Relaxed structures from a DFT study of RuH(PF3) adsorbed on Ru/Si-terminated CsCl-type RuSi(110)

They can include metastable forms and reference structures, such as a clean host or a free molecule. Learned potentials proposed many of the starting structures, and made any amorphous part.

A slab (F3HPRu33Si32), relaxed in rev-vdW-DF2 with the first 32 atoms held:
70
Lattice="10.1525 0 0 -3.3842 9.5719 0 0 0 25" pbc="T T F"
Ru 0.846 1.196 6
Si 3.384 1.196 6
Ru 5.922 1.196 6
Si 8.46 1.196 6
Si 0 3.59 6
Ru 2.538 3.59 6
Si 5.076 3.59 6
Ru 7.614 3.59 6
Ru -0.846 5.982 6
Si 1.692 5.982 6
Ru 4.23 5.982 6
Si 6.768 5.982 6
Si -1.692 8.375 6
Ru 0.846 8.375 6
Si 3.384 8.375 6
Ru 5.922 8.375 6
Si 0 0 8.072
Ru 2.538 0 8.072
Si 5.076 0 8.072
Ru 7.614 0 8.072
Ru -0.846 2.393 8.072
Si 1.692 2.393 8.072
Ru 4.23 2.393 8.072
Si 6.768 2.393 8.072
Si -1.692 4.786 8.072
Ru 0.846 4.786 8.072
Si 3.384 4.786 8.072
Ru 5.922 4.786 8.072
Ru -2.538 7.179 8.072
Si 0 7.179 8.072
Ru 2.538 7.179 8.072
Si 5.076 7.179 8.072
Ru 0.844 1.196 10.085
Ru 5.928 1.194 10.081
Ru 2.544 3.586 10.068
Ru 7.615 3.601 10.095
Ru -0.833 5.976 10.139
Ru 4.23 5.986 10.085
Ru 0.837 8.373 10.094
Ru 5.913 8.382 10.075
Si 3.389 1.199 10.173
Si 8.455 1.197 10.175
Si 0.004 3.586 10.21
Si 5.075 3.584 10.173
Si 1.697 5.98 10.21
Si 6.761 5.992 10.197
Si -1.702 8.38 10.195
Si 3.381 8.38 10.175
Ru 2.541 0.041 12.12
Ru 7.612 0.001 12.123
Ru 4.258 2.373 12.12
Ru 9.283 2.371 12.122
Ru 5.883 4.77 12.12
Ru 2.549 7.207 12.123
Ru 7.562 7.218 12.13
Ru 0.98 4.691 12.188
Si 5.083 7.185 12.232
Si 6.765 9.562 12.234
Si 5.097 0.021 12.285
Si 1.705 2.384 12.259
Si 6.754 2.365 12.285
Si 8.364 4.701 12.289
Si 3.395 4.776 12.26
Si 0.042 7.293 12.285
H 0.726 4.882 13.891
Ru -0.781 5.93 13.937
F 6.382 6.55 15.333
P -2.231 6.933 15.257
F -2.405 8.508 15.356
F -1.919 6.696 16.801

A slab (F3HPRu33Si32), relaxed in rev-vdW-DF2 with the first 32 atoms held:
70
Lattice="10.1525 0 0 -3.3842 9.5719 0 0 0 25" pbc="T T F"
Ru 0.846 1.196 6
Si 3.384 1.196 6
Ru 5.922 1.196 6
Si 8.46 1.196 6
Si 0 3.59 6
Ru 2.538 3.59 6
Si 5.076 3.59 6
Ru 7.614 3.59 6
Ru -0.846 5.982 6
Si 1.692 5.982 6
Ru 4.23 5.982 6
Si 6.768 5.982 6
Si -1.692 8.375 6
Ru 0.846 8.375 6
Si 3.384 8.375 6
Ru 5.922 8.375 6
Si 0 0 8.072
Ru 2.538 0 8.072
Si 5.076 0 8.072
Ru 7.614 0 8.072
Ru -0.846 2.393 8.072
Si 1.692 2.393 8.072
Ru 4.23 2.393 8.072
Si 6.768 2.393 8.072
Si -1.692 4.786 8.072
Ru 0.846 4.786 8.072
Si 3.384 4.786 8.072
Ru 5.922 4.786 8.072
Ru -2.538 7.179 8.072
Si 0 7.179 8.072
Ru 2.538 7.179 8.072
Si 5.076 7.179 8.072
Ru 0.858 1.187 10.139
Ru 5.921 1.199 10.085
Ru 2.528 3.586 10.094
Ru 7.605 3.596 10.075
Ru -0.85 5.982 10.085
Ru 4.235 5.978 10.082
Ru 0.851 8.371 10.067
Ru 5.922 8.385 10.094
Si 3.389 1.193 10.211
Si 8.453 1.205 10.195
Si -0.011 3.593 10.195
Si 5.073 3.595 10.176
Si 1.697 5.985 10.173
Si 6.763 5.984 10.176
Si -1.687 8.372 10.21
Si 3.383 8.37 10.173
Ru 4.242 2.422 12.123
Ru 9.253 2.431 12.129
Ru 0.848 4.828 12.12
Ru 5.92 4.788 12.123
Ru 2.567 7.159 12.12
Ru 7.591 7.16 12.123
Ru 4.193 9.556 12.12
Si 6.775 2.399 12.234
Si 8.457 4.778 12.233
Ru -0.712 9.477 12.188
Si 1.736 2.511 12.287
Si 3.405 4.808 12.286
Si 0.013 7.171 12.26
Si 5.063 7.153 12.285
Si 6.674 9.494 12.288
Si 1.705 9.563 12.259
H 2.415 0.086 13.893
Ru 0.919 1.15 13.938
F 8.096 1.82 15.349
P -0.512 2.179 15.257
F -0.662 3.758 15.341
F -0.193 1.955 16.802

A slab (F3HPRu33Si32), relaxed in rev-vdW-DF2 with the first 32 atoms held:
70
Lattice="10.1525 0 0 -3.3842 9.5719 0 0 0 25" pbc="T T F"
Ru 0.846 1.196 6
Si 3.384 1.196 6
Ru 5.922 1.196 6
Si 8.46 1.196 6
Si 0 3.59 6
Ru 2.538 3.59 6
Si 5.076 3.59 6
Ru 7.614 3.59 6
Ru -0.846 5.982 6
Si 1.692 5.982 6
Ru 4.23 5.982 6
Si 6.768 5.982 6
Si -1.692 8.375 6
Ru 0.846 8.375 6
Si 3.384 8.375 6
Ru 5.922 8.375 6
Si 0 0 8.072
Ru 2.538 0 8.072
Si 5.076 0 8.072
Ru 7.614 0 8.072
Ru -0.846 2.393 8.072
Si 1.692 2.393 8.072
Ru 4.23 2.393 8.072
Si 6.768 2.393 8.072
Si -1.692 4.786 8.072
Ru 0.846 4.786 8.072
Si 3.384 4.786 8.072
Ru 5.922 4.786 8.072
Ru -2.538 7.179 8.072
Si 0 7.179 8.072
Ru 2.538 7.179 8.072
Si 5.076 7.179 8.072
Ru 0.852 1.192 10.067
Ru 5.923 1.207 10.094
Ru 2.537 3.592 10.085
Ru 7.626 3.581 10.139
Ru -0.856 5.979 10.094
Ru 4.221 5.989 10.075
Ru 0.851 8.372 10.082
Ru 5.919 8.375 10.085
Si 3.383 1.191 10.173
Si 8.465 1.193 10.21
Si 0.005 3.586 10.21
Si 5.069 3.598 10.195
Si 1.689 5.987 10.176
Si 6.758 5.986 10.195
Si -1.687 8.378 10.173
Si 3.378 8.377 10.176
Ru 4.192 2.377 12.12
Ru 0.857 4.814 12.123
Ru 5.868 4.824 12.129
Ru -2.536 7.22 12.12
Ru 2.536 7.181 12.124
Ru -0.818 9.552 12.12
Ru 4.207 9.552 12.123
Ru -0.711 2.297 12.189
Si 3.391 4.792 12.233
Si 5.073 7.171 12.233
Si 6.673 2.313 12.287
Si 1.705 2.384 12.259
Si -1.649 4.902 12.288
Si 0.021 7.2 12.285
Si 1.679 9.545 12.285
Si -3.372 9.563 12.259
H 9.182 2.482 13.892
Ru 7.683 3.54 13.938
F 4.703 4.179 15.347
P 6.243 4.554 15.259
F 6.077 6.13 15.348
F 6.564 4.327 16.803

A slab (F3HPRu33Si32), relaxed in rev-vdW-DF2 with the first 32 atoms held:
70
Lattice="10.1525 0 0 -3.3842 9.5719 0 0 0 25" pbc="T T F"
Ru 0.846 1.196 6
Si 3.384 1.196 6
Ru 5.922 1.196 6
Si 8.46 1.196 6
Si 0 3.59 6
Ru 2.538 3.59 6
Si 5.076 3.59 6
Ru 7.614 3.59 6
Ru -0.846 5.982 6
Si 1.692 5.982 6
Ru 4.23 5.982 6
Si 6.768 5.982 6
Si -1.692 8.375 6
Ru 0.846 8.375 6
Si 3.384 8.375 6
Ru 5.922 8.375 6
Si 0 0 8.072
Ru 2.538 0 8.072
Si 5.076 0 8.072
Ru 7.614 0 8.072
Ru -0.846 2.393 8.072
Si 1.692 2.393 8.072
Ru 4.23 2.393 8.072
Si 6.768 2.393 8.072
Si -1.692 4.786 8.072
Ru 0.846 4.786 8.072
Si 3.384 4.786 8.072
Ru 5.922 4.786 8.072
Ru -2.538 7.179 8.072
Si 0 7.179 8.072
Ru 2.538 7.179 8.072
Si 5.076 7.179 8.072
Ru 0.852 1.193 10.067
Ru 5.921 1.207 10.094
Ru 2.537 3.593 10.085
Ru 7.627 3.58 10.137
Ru -0.857 5.98 10.094
Ru 4.22 5.99 10.074
Ru 0.852 8.371 10.08
Ru 5.919 8.375 10.085
Si 3.384 1.191 10.172
Si 8.465 1.194 10.212
Si 0.004 3.586 10.212
Si 5.071 3.6 10.197
Si 1.689 5.988 10.175
Si 6.756 5.984 10.197
Si -1.687 8.378 10.172
Si 3.378 8.376 10.175
Ru 4.189 2.378 12.122
Ru 0.858 4.816 12.121
Ru 5.873 4.822 12.128
Ru -2.538 7.223 12.122
Ru 2.539 7.178 12.123
Ru -0.815 9.55 12.118
Ru 4.205 9.551 12.122
Ru -0.709 2.296 12.194
Si 3.39 4.786 12.229
Si 5.078 7.173 12.23
Si 6.656 2.296 12.294
Si 1.703 2.383 12.257
Si -1.639 4.923 12.29
Si 0.024 7.201 12.29
Si 1.679 9.542 12.29
Si -3.371 9.565 12.257
H 9.205 2.466 13.902
Ru 7.7 3.532 13.91
F 5.06 5.302 15.187
P 6.394 4.466 15.411
F 7.085 5.503 16.392
F 5.797 3.485 16.506

A slab (F3HPRu33Si32), relaxed in rev-vdW-DF2 with the first 32 atoms held:
70
Lattice="10.1525 0 0 -3.3842 9.5719 0 0 0 25" pbc="T T F"
Ru 0.846 1.196 6
Si 3.384 1.196 6
Ru 5.922 1.196 6
Si 8.46 1.196 6
Si 0 3.59 6
Ru 2.538 3.59 6
Si 5.076 3.59 6
Ru 7.614 3.59 6
Ru -0.846 5.982 6
Si 1.692 5.982 6
Ru 4.23 5.982 6
Si 6.768 5.982 6
Si -1.692 8.375 6
Ru 0.846 8.375 6
Si 3.384 8.375 6
Ru 5.922 8.375 6
Si 0 0 8.072
Ru 2.538 0 8.072
Si 5.076 0 8.072
Ru 7.614 0 8.072
Ru -0.846 2.393 8.072
Si 1.692 2.393 8.072
Ru 4.23 2.393 8.072
Si 6.768 2.393 8.072
Si -1.692 4.786 8.072
Ru 0.846 4.786 8.072
Si 3.384 4.786 8.072
Ru 5.922 4.786 8.072
Ru -2.538 7.179 8.072
Si 0 7.179 8.072
Ru 2.538 7.179 8.072
Si 5.076 7.179 8.072
Ru 0.855 1.19 10.075
Ru 5.932 1.2 10.094
Ru 2.539 3.586 10.085
Ru 7.602 3.598 10.139
Ru -0.846 5.972 10.094
Ru 4.224 5.986 10.067
Ru 0.841 8.379 10.082
Ru 5.925 8.376 10.085
Si 3.387 1.192 10.176
Si 8.471 1.193 10.195
Si 0.007 3.581 10.195
Si 5.071 3.593 10.21
Si 1.693 5.988 10.173
Si 6.764 5.986 10.21
Si -1.687 8.374 10.176
Si 3.379 8.373 10.173
Ru -0.792 2.355 12.129
Ru 4.219 2.364 12.123
Ru 0.884 4.802 12.12
Ru -2.515 7.199 12.123
Ru 2.51 7.199 12.12
Ru 4.228 9.53 12.12
Ru -0.844 9.57 12.123
Si 0.003 0.008 12.233
Si 1.685 2.387 12.234
Ru 5.787 4.881 12.188
Si 6.724 2.276 12.287
Si 3.372 4.795 12.259
Si -1.597 4.865 12.288
Si 0.013 7.206 12.285
Si 5.064 7.188 12.259
Si 1.671 9.551 12.285
Ru 7.544 3.638 13.938
H 6.047 4.699 13.892
F 9.132 1.037 15.347
P 8.978 2.615 15.26
F 0.368 2.979 15.351
F 8.656 2.842 16.803
